Relaxed structures from a DFT study of BuNH2 adsorbed on TiN(111), with a full layer of NH in the places of the next N

They can include metastable forms and reference structures, such as a clean host or a free molecule. Learned potentials proposed many of the starting structures, and made any amorphous part.

A slab (C4H23N49O12Ti48), relaxed in r2SCAN+rVV10 with the first 48 atoms held:
136
Lattice="10.3475 0 0 -5.1737 8.9612 0 0 0 31" pbc="T T F"
O 1.725 0 5
O 6.898 0 5
O -0.862 1.494 5
O 4.311 1.494 5
O 1.725 2.987 5
O 6.898 2.987 5
O -0.862 4.481 5
O 4.311 4.481 5
O -3.449 5.974 5
O 1.725 5.974 5
O -0.862 7.468 5
O 4.311 7.468 5
Ti 3.449 0 5.95
Ti 8.623 0 5.95
Ti 0.862 1.494 5.95
Ti 6.036 1.494 5.95
Ti -1.725 2.987 5.95
Ti 3.449 2.987 5.95
Ti 0.862 4.481 5.95
Ti 6.036 4.481 5.95
Ti -1.725 5.974 5.95
Ti 3.449 5.974 5.95
Ti -4.311 7.468 5.95
Ti 0.862 7.468 5.95
N 0 0 7.17
N 5.174 0 7.17
N 2.587 1.494 7.17
N 7.761 1.494 7.17
N 0 2.987 7.17
N 5.174 2.987 7.17
N -2.587 4.481 7.17
N 2.587 4.481 7.17
N 0 5.974 7.17
N 5.174 5.974 7.17
N -2.587 7.468 7.17
N 2.587 7.468 7.17
Ti 1.725 0 8.389
Ti 6.898 0 8.389
Ti -0.862 1.494 8.389
Ti 4.311 1.494 8.389
Ti 1.725 2.987 8.389
Ti 6.898 2.987 8.389
Ti -0.862 4.481 8.389
Ti 4.311 4.481 8.389
Ti -3.449 5.974 8.389
Ti 1.725 5.974 8.389
Ti -0.862 7.468 8.389
Ti 4.311 7.468 8.389
N 3.45 0 9.611
N 8.622 0 9.611
N 0.862 1.494 9.609
N 6.036 1.494 9.612
N -1.726 2.987 9.611
N 3.45 2.987 9.611
N 0.863 4.482 9.609
N 6.036 4.481 9.611
N -1.724 5.975 9.61
N 3.449 5.975 9.611
N -4.312 7.468 9.61
N 0.862 7.469 9.611
Ti 0.003 0.002 10.832
Ti 5.175 0.001 10.84
Ti 2.585 1.494 10.832
Ti 7.76 1.493 10.838
Ti 0.004 2.988 10.829
Ti 5.174 2.988 10.839
Ti -2.586 4.482 10.836
Ti 2.587 4.483 10.832
Ti 0 5.974 10.834
Ti 5.173 5.976 10.835
Ti -2.588 7.467 10.833
Ti 2.587 7.47 10.838
N 1.723 0.001 12.05
N -0.86 1.493 12.046
N 1.724 2.987 12.05
N -0.861 4.483 12.048
N -0.862 7.467 12.05
N 4.312 7.468 12.05
N 6.897 0.002 12.06
N 4.314 1.494 12.053
N 6.896 2.986 12.055
N 4.312 4.481 12.051
N -3.45 5.974 12.053
N 1.724 5.975 12.052
Ti 3.445 0.008 13.273
Ti 0.857 1.497 13.285
Ti 6.045 1.496 13.309
Ti -1.72 2.997 13.267
Ti 3.448 2.988 13.28
Ti 0.861 4.484 13.283
Ti 6.042 4.486 13.293
Ti -1.722 5.987 13.284
Ti 3.451 5.97 13.28
Ti -4.313 7.472 13.285
Ti 0.867 7.471 13.292
Ti 3.451 8.958 13.281
N 5.166 0 14.355
N 10.344 0.002 14.359
N 2.586 1.494 14.354
N 7.769 1.497 14.356
N -0.005 2.988 14.356
N 5.171 2.988 14.353
N -2.582 4.483 14.35
N 2.587 4.479 14.356
N -0.002 5.976 14.36
N 5.171 5.975 14.356
N -2.587 7.472 14.355
N 2.589 7.465 14.359
H 2.566 1.484 15.369
H 7.935 1.545 15.355
H -0.006 2.978 15.371
H 5.124 2.991 15.364
H -2.531 4.472 15.363
H 2.572 4.467 15.37
H -0.008 5.954 15.374
H 5.146 5.979 15.37
H 2.634 7.424 15.372
H -2.603 7.474 15.37
H -0.116 8.914 15.362
H 5.16 8.951 15.374
H 6.752 0.339 16.35
H 6.862 2.931 16.618
H 6.696 5.504 16.876
H 4.813 1.517 17.06
H 4.691 4.016 17.188
N 6.616 0.376 17.357
C 6.431 2.818 17.621
H 1.031 8.449 17.621
C 5.713 1.478 17.7
C 5.517 4.004 17.911
C 6.251 5.338 17.862
H 5.58 6.176 18.067
H 7.271 2.807 18.323
H 7.057 5.369 18.599
H 5.359 1.321 18.724
H 5.054 3.874 18.895

A slab (C4H23N49O12Ti48), relaxed in r2SCAN+rVV10 with the first 48 atoms held:
136
Lattice="10.3475 0 0 -5.1737 8.9612 0 0 0 31" pbc="T T F"
O 1.725 0 5
O 6.898 0 5
O -0.862 1.494 5
O 4.311 1.494 5
O 1.725 2.987 5
O 6.898 2.987 5
O -0.862 4.481 5
O 4.311 4.481 5
O -3.449 5.974 5
O 1.725 5.974 5
O -0.862 7.468 5
O 4.311 7.468 5
Ti 3.449 0 5.95
Ti 8.623 0 5.95
Ti 0.862 1.494 5.95
Ti 6.036 1.494 5.95
Ti -1.725 2.987 5.95
Ti 3.449 2.987 5.95
Ti 0.862 4.481 5.95
Ti 6.036 4.481 5.95
Ti -1.725 5.974 5.95
Ti 3.449 5.974 5.95
Ti -4.311 7.468 5.95
Ti 0.862 7.468 5.95
N 0 0 7.17
N 5.174 0 7.17
N 2.587 1.494 7.17
N 7.761 1.494 7.17
N 0 2.987 7.17
N 5.174 2.987 7.17
N -2.587 4.481 7.17
N 2.587 4.481 7.17
N 0 5.974 7.17
N 5.174 5.974 7.17
N -2.587 7.468 7.17
N 2.587 7.468 7.17
Ti 1.725 0 8.389
Ti 6.898 0 8.389
Ti -0.862 1.494 8.389
Ti 4.311 1.494 8.389
Ti 1.725 2.987 8.389
Ti 6.898 2.987 8.389
Ti -0.862 4.481 8.389
Ti 4.311 4.481 8.389
Ti -3.449 5.974 8.389
Ti 1.725 5.974 8.389
Ti -0.862 7.468 8.389
Ti 4.311 7.468 8.389
N 3.448 0 9.612
N 8.623 0.001 9.61
N 0.862 1.493 9.611
N 6.035 1.494 9.61
N -1.725 2.987 9.61
N 3.449 2.987 9.611
N 0.863 4.48 9.61
N 6.036 4.481 9.611
N -1.725 5.974 9.611
N 3.45 5.974 9.61
N -4.311 7.468 9.612
N 0.862 7.468 9.609
Ti 0.002 0 10.838
Ti 5.177 0.001 10.833
Ti 2.586 1.493 10.841
Ti 7.761 1.495 10.832
Ti -0.001 2.99 10.834
Ti 5.174 2.987 10.836
Ti -2.586 4.481 10.835
Ti 2.588 4.483 10.833
Ti 0.002 5.976 10.832
Ti 5.175 5.974 10.836
Ti -2.589 7.467 10.838
Ti 2.586 7.468 10.831
N 6.897 0.001 12.049
N -0.863 1.495 12.049
N -0.862 4.48 12.05
N -0.86 7.468 12.047
N 4.313 1.494 12.052
N 1.723 2.987 12.052
N 6.898 2.987 12.052
N 4.312 4.482 12.051
N 1.725 5.975 12.05
N 6.896 5.976 12.054
N 4.313 7.467 12.051
N -3.451 8.959 12.059
Ti 3.453 0.006 13.282
Ti 8.617 0.003 13.271
Ti 0.861 1.494 13.293
Ti 6.033 1.499 13.289
Ti 3.453 2.998 13.283
Ti 8.621 2.986 13.284
Ti 0.865 4.48 13.283
Ti 6.04 4.49 13.285
Ti -1.718 5.97 13.272
Ti 3.451 5.983 13.281
Ti -4.306 7.477 13.306
Ti 0.864 7.467 13.282
N 2.589 1.5 14.342
N 10.339 0.004 14.355
N 7.759 1.492 14.357
N -0.001 2.986 14.359
N 5.172 2.992 14.356
N -2.585 4.481 14.355
N 2.588 4.482 14.356
N -0.002 5.975 14.356
N 5.173 5.978 14.364
N -2.58 7.467 14.359
N 2.586 7.47 14.354
N -0.002 8.959 14.357
H 2.6 1.507 15.353
H 7.768 1.47 15.371
H -0.024 2.988 15.374
H 5.175 3.001 15.37
H 2.578 4.492 15.371
H 7.761 4.465 15.37
H 0.007 5.957 15.37
H 5.123 5.957 15.378
H -2.445 7.387 15.361
H 2.604 7.472 15.368
H 0.027 8.913 15.37
H 5.027 8.951 15.362
H -4.032 7.854 16.492
H 3.392 0.069 16.75
H 1.169 1.242 16.878
H 5.563 1.441 16.959
H 3.312 2.549 17.081
N -4.34 8.223 17.388
C 1.497 0.537 17.652
C 3.024 0.505 17.689
C 5.173 1.843 17.899
C 3.651 1.882 17.884
H 5.601 2.839 18.035
H -4.083 7.541 18.093
H -1.821 8.794 18.493
H 1.116 0.928 18.601
H 5.543 1.208 18.708
H 3.281 2.32 18.817

A slab (C4H23N49O12Ti48), relaxed in r2SCAN+rVV10 with the first 48 atoms held:
136
Lattice="10.3475 0 0 -5.1737 8.9612 0 0 0 31" pbc="T T F"
O 1.725 0 5
O 6.898 0 5
O -0.862 1.494 5
O 4.311 1.494 5
O 1.725 2.987 5
O 6.898 2.987 5
O -0.862 4.481 5
O 4.311 4.481 5
O -3.449 5.974 5
O 1.725 5.974 5
O -0.862 7.468 5
O 4.311 7.468 5
Ti 3.449 0 5.95
Ti 8.623 0 5.95
Ti 0.862 1.494 5.95
Ti 6.036 1.494 5.95
Ti -1.725 2.987 5.95
Ti 3.449 2.987 5.95
Ti 0.862 4.481 5.95
Ti 6.036 4.481 5.95
Ti -1.725 5.974 5.95
Ti 3.449 5.974 5.95
Ti -4.311 7.468 5.95
Ti 0.862 7.468 5.95
N 0 0 7.17
N 5.174 0 7.17
N 2.587 1.494 7.17
N 7.761 1.494 7.17
N 0 2.987 7.17
N 5.174 2.987 7.17
N -2.587 4.481 7.17
N 2.587 4.481 7.17
N 0 5.974 7.17
N 5.174 5.974 7.17
N -2.587 7.468 7.17
N 2.587 7.468 7.17
Ti 1.725 0 8.389
Ti 6.898 0 8.389
Ti -0.862 1.494 8.389
Ti 4.311 1.494 8.389
Ti 1.725 2.987 8.389
Ti 6.898 2.987 8.389
Ti -0.862 4.481 8.389
Ti 4.311 4.481 8.389
Ti -3.449 5.974 8.389
Ti 1.725 5.974 8.389
Ti -0.862 7.468 8.389
Ti 4.311 7.468 8.389
N 3.448 0 9.612
N 8.623 0 9.611
N 0.863 1.493 9.611
N 6.035 1.493 9.61
N -1.724 2.987 9.609
N 3.449 2.987 9.611
N 0.863 4.481 9.61
N 6.036 4.481 9.611
N -1.725 5.975 9.611
N 3.45 5.975 9.611
N -4.311 7.468 9.612
N 0.862 7.468 9.61
Ti 0.002 0 10.839
Ti 5.175 0 10.836
Ti 2.587 1.492 10.839
Ti 7.759 1.497 10.831
Ti -0.002 2.991 10.832
Ti 5.173 2.987 10.832
Ti -2.586 4.48 10.833
Ti 2.587 4.481 10.833
Ti 0.001 5.974 10.834
Ti 5.174 5.973 10.836
Ti -2.587 7.469 10.841
Ti 2.586 7.467 10.834
N 6.896 0.001 12.048
N -0.862 1.497 12.047
N 1.724 2.988 12.048
N 4.311 1.492 12.052
N 6.899 2.987 12.051
N -0.862 4.48 12.051
N 4.311 4.481 12.05
N -3.45 5.975 12.052
N 1.725 5.974 12.052
N -0.863 7.47 12.053
N 4.312 7.464 12.052
N -3.449 8.96 12.061
Ti 3.447 0.008 13.3
Ti 8.616 0.005 13.265
Ti 0.869 1.5 13.284
Ti 6.036 1.497 13.283
Ti -1.718 2.986 13.287
Ti 3.457 2.994 13.278
Ti 0.868 4.484 13.282
Ti 6.044 4.482 13.279
Ti -1.719 5.971 13.275
Ti 3.45 5.981 13.292
Ti -4.311 7.472 13.302
Ti 0.857 7.471 13.284
N -0.004 0.005 14.341
N 2.587 7.474 14.349
N 5.175 0.001 14.361
N 2.59 1.504 14.355
N 7.764 1.49 14.356
N 0.003 2.985 14.36
N 5.176 2.989 14.355
N -2.585 4.481 14.356
N 2.588 4.481 14.357
N 0 5.975 14.356
N 5.175 5.973 14.36
N -2.586 7.465 14.364
H 10.189 0.042 15.339
H 5.166 0.001 15.376
H 7.741 1.491 15.37
H 2.575 1.563 15.37
H 0.026 2.984 15.374
H 5.159 2.973 15.369
H 2.577 4.429 15.37
H 7.761 4.46 15.37
H 5.178 5.894 15.371
H 0.008 5.955 15.37
H -2.535 7.348 15.371
H 2.554 7.486 15.362
H -3.522 8.96 16.351
H 4.827 7.49 16.718
H 2.671 6.151 16.998
H -0.357 1.04 17.121
N 1.594 0.353 17.303
H 2.714 8.666 17.283
C 0.202 0.334 17.749
C 4.684 7.932 17.712
H -3.024 8.69 17.88
C 2.523 6.63 17.971
C 3.192 7.999 18.012
H 1.448 6.698 18.148
H 5.177 7.257 18.423
H 2.946 5.965 18.728
H 0.16 0.741 18.765
H 3.032 8.46 18.993

A slab (C4H23N49O12Ti48), relaxed in rev-vdW-DF2 with the first 48 atoms held:
136
Lattice="10.362 0 0 -5.181 8.9737 0 0 0 31.0434" pbc="T T F"
O 1.727 0 5.007
O 6.908 0 5.007
O -0.863 1.496 5.007
O 4.317 1.496 5.007
O 1.727 2.991 5.007
O 6.908 2.991 5.007
O -0.863 4.487 5.007
O 4.317 4.487 5.007
O -3.454 5.982 5.007
O 1.727 5.982 5.007
O -0.863 7.479 5.007
O 4.317 7.479 5.007
Ti 3.454 0 5.958
Ti 8.635 0 5.958
Ti 0.863 1.496 5.958
Ti 6.045 1.496 5.958
Ti -1.727 2.991 5.958
Ti 3.454 2.991 5.958
Ti 0.863 4.487 5.958
Ti 6.045 4.487 5.958
Ti -1.727 5.982 5.958
Ti 3.454 5.982 5.958
Ti -4.317 7.479 5.958
Ti 0.863 7.479 5.958
N 0 0 7.18
N 5.181 0 7.18
N 2.591 1.496 7.18
N 7.772 1.496 7.18
N 0 2.991 7.18
N 5.181 2.991 7.18
N -2.591 4.487 7.18
N 2.591 4.487 7.18
N 0 5.982 7.18
N 5.181 5.982 7.18
N -2.591 7.479 7.18
N 2.591 7.479 7.18
Ti 1.727 0 8.401
Ti 6.908 0 8.401
Ti -0.863 1.496 8.401
Ti 4.317 1.496 8.401
Ti 1.727 2.991 8.401
Ti 6.908 2.991 8.401
Ti -0.863 4.487 8.401
Ti 4.317 4.487 8.401
Ti -3.454 5.982 8.401
Ti 1.727 5.982 8.401
Ti -0.863 7.479 8.401
Ti 4.317 7.479 8.401
N 3.455 0.001 9.625
N 8.635 0 9.623
N 0.865 1.496 9.624
N 6.044 1.496 9.624
N -1.727 2.992 9.622
N 3.454 2.992 9.625
N 0.864 4.487 9.623
N 6.044 4.488 9.622
N -1.726 5.984 9.624
N 3.454 5.984 9.623
N -4.317 7.479 9.624
N 0.863 7.479 9.624
Ti -0.001 0 10.85
Ti 7.775 1.497 10.847
Ti 0 2.994 10.848
Ti -2.591 4.485 10.847
Ti 5.181 5.983 10.848
Ti 2.591 7.481 10.85
Ti 5.182 0.001 10.855
Ti 2.592 1.497 10.856
Ti 5.183 2.995 10.85
Ti 2.589 4.49 10.851
Ti 0.001 5.986 10.852
Ti -2.589 7.481 10.854
N 1.729 0.001 12.071
N 6.909 -0.001 12.066
N -0.864 1.497 12.067
N 4.315 1.494 12.071
N 1.727 2.993 12.067
N 6.91 2.994 12.064
N -0.864 4.487 12.065
N 4.318 4.489 12.068
N -3.455 5.982 12.062
N 1.727 5.984 12.068
N -0.863 7.482 12.074
N 4.316 7.479 12.066
Ti 8.629 0.006 13.3
Ti 0.86 1.498 13.296
Ti 6.046 1.504 13.284
Ti -1.73 2.997 13.298
Ti 3.461 2.997 13.302
Ti 0.867 4.484 13.298
Ti 6.049 4.498 13.298
Ti -1.724 5.984 13.29
Ti 3.457 5.987 13.297
Ti -4.319 7.487 13.295
Ti 0.865 7.473 13.305
Ti -1.725 8.97 13.327
N 5.184 0.002 14.386
N 10.359 0.003 14.381
N 2.59 1.5 14.374
N 7.766 1.498 14.382
N 0 2.992 14.383
N 5.183 2.993 14.377
N -2.591 4.491 14.383
N 2.591 4.486 14.38
N 0 5.978 14.383
N 5.183 5.986 14.383
N -2.598 7.474 14.381
N 2.589 7.48 14.386
H 5.314 0.072 15.399
H 2.558 1.527 15.393
H 7.77 1.502 15.406
H -0.026 2.986 15.407
H 5.227 2.998 15.399
H -2.588 4.505 15.407
H 2.578 4.503 15.403
H -0.024 5.932 15.405
H 5.189 5.991 15.407
H -2.652 7.346 15.396
H 2.6 7.466 15.411
H 5.16 8.958 15.405
H -1.087 7.958 16.577
H 4.213 1.516 16.84
H 2.049 0.208 16.955
H 4.14 4.098 17.048
H 2.025 2.72 17.163
N -1.598 7.869 17.461
C 2.828 0.122 17.734
C 3.64 1.422 17.782
C 2.776 2.67 17.974
C 3.589 3.964 17.993
H 2.945 4.846 18.131
H -0.903 7.703 18.194
H 4.386 1.357 18.596
H -2.89 8.96 18.689
H 4.327 3.957 18.81
H 2.201 2.576 18.913

A slab (C4H23N49O12Ti48), relaxed in vdW-DF2 with the first 48 atoms held:
136
Lattice="10.6041 0 0 -5.3021 9.1834 0 0 0 31.7688" pbc="T T F"
O 1.768 0 5.124
O 7.069 0 5.124
O -0.883 1.531 5.124
O 4.418 1.531 5.124
O 1.768 3.061 5.124
O 7.069 3.061 5.124
O -0.883 4.592 5.124
O 4.418 4.592 5.124
O -3.535 6.122 5.124
O 1.768 6.122 5.124
O -0.883 7.653 5.124
O 4.418 7.653 5.124
Ti 3.534 0 6.098
Ti 8.837 0 6.098
Ti 0.883 1.531 6.098
Ti 6.186 1.531 6.098
Ti -1.768 3.061 6.098
Ti 3.534 3.061 6.098
Ti 0.883 4.592 6.098
Ti 6.186 4.592 6.098
Ti -1.768 6.122 6.098
Ti 3.534 6.122 6.098
Ti -4.418 7.653 6.098
Ti 0.883 7.653 6.098
N 0 0 7.348
N 5.302 0 7.348
N 2.651 1.531 7.348
N 7.953 1.531 7.348
N 0 3.061 7.348
N 5.302 3.061 7.348
N -2.651 4.592 7.348
N 2.651 4.592 7.348
N 0 6.122 7.348
N 5.302 6.122 7.348
N -2.651 7.653 7.348
N 2.651 7.653 7.348
Ti 1.768 0 8.597
Ti 7.069 0 8.597
Ti -0.883 1.531 8.597
Ti 4.418 1.531 8.597
Ti 1.768 3.061 8.597
Ti 7.069 3.061 8.597
Ti -0.883 4.592 8.597
Ti 4.418 4.592 8.597
Ti -3.535 6.122 8.597
Ti 1.768 6.122 8.597
Ti -0.883 7.653 8.597
Ti 4.418 7.653 8.597
N 3.535 0.001 9.848
N 8.837 0.001 9.847
N 0.884 1.531 9.848
N 6.185 1.531 9.848
N -1.767 3.062 9.846
N 3.534 3.062 9.848
N 0.884 4.593 9.847
N 6.186 4.593 9.846
N -1.767 6.123 9.848
N 3.534 6.123 9.847
N -4.418 7.654 9.847
N 0.883 7.654 9.848
Ti 5.302 0.001 11.106
Ti 10.603 0 11.102
Ti 2.653 1.532 11.107
Ti 7.958 1.532 11.101
Ti -0.001 3.065 11.101
Ti 5.304 3.066 11.102
Ti 2.649 4.595 11.103
Ti 7.953 4.59 11.1
Ti 0.001 6.125 11.104
Ti 5.302 6.122 11.101
Ti -2.65 7.656 11.106
Ti 2.651 7.657 11.102
N 1.768 0 12.348
N 7.071 0 12.345
N -0.885 1.532 12.346
N 4.417 1.53 12.348
N 1.766 3.063 12.345
N 7.07 3.063 12.344
N -0.884 4.592 12.345
N 4.419 4.593 12.346
N 1.767 6.124 12.347
N 7.068 6.122 12.343
N 4.418 7.654 12.345
N -0.884 7.655 12.351
Ti 8.832 0.006 13.617
Ti 0.88 1.534 13.609
Ti 6.187 1.538 13.601
Ti -1.77 3.067 13.615
Ti 3.541 3.067 13.615
Ti 0.887 4.59 13.616
Ti 6.189 4.603 13.616
Ti -1.764 6.125 13.608
Ti 3.538 6.128 13.612
Ti 0.885 7.649 13.618
Ti -4.418 7.662 13.612
Ti -1.766 9.181 13.635
N -0.002 0.002 14.694
N 5.304 0.002 14.698
N 2.65 1.534 14.684
N 7.949 1.532 14.695
N 0 3.062 14.696
N 5.303 3.063 14.691
N -2.652 4.595 14.696
N 2.651 4.592 14.692
N 0 6.12 14.696
N 5.303 6.125 14.696
N -2.656 7.65 14.695
N 2.65 7.654 14.699
H 5.387 0.041 15.713
H 7.948 1.535 15.715
H 2.622 1.555 15.699
H -0.017 3.057 15.716
H 5.33 3.064 15.71
H -2.651 4.607 15.716
H 2.645 4.61 15.71
H -0.017 6.095 15.716
H 5.309 6.132 15.716
H -2.698 7.567 15.711
H 2.658 7.645 15.718
H 5.291 9.174 15.714
H -1.186 8.264 17.118
H 4.258 1.63 17.314
H 2.063 0.351 17.393
H 4.232 4.236 17.443
H 2.085 2.894 17.52
N -1.74 8.2 17.972
C 2.811 0.278 18.191
C 3.653 1.575 18.229
C 2.799 2.854 18.353
C 3.643 4.145 18.361
H 3.009 5.034 18.439
H -1.085 8.04 18.735
H 2.257 0.172 19.129
H 4.359 1.521 19.068
H 4.338 4.156 19.205
H 2.2 2.803 19.27
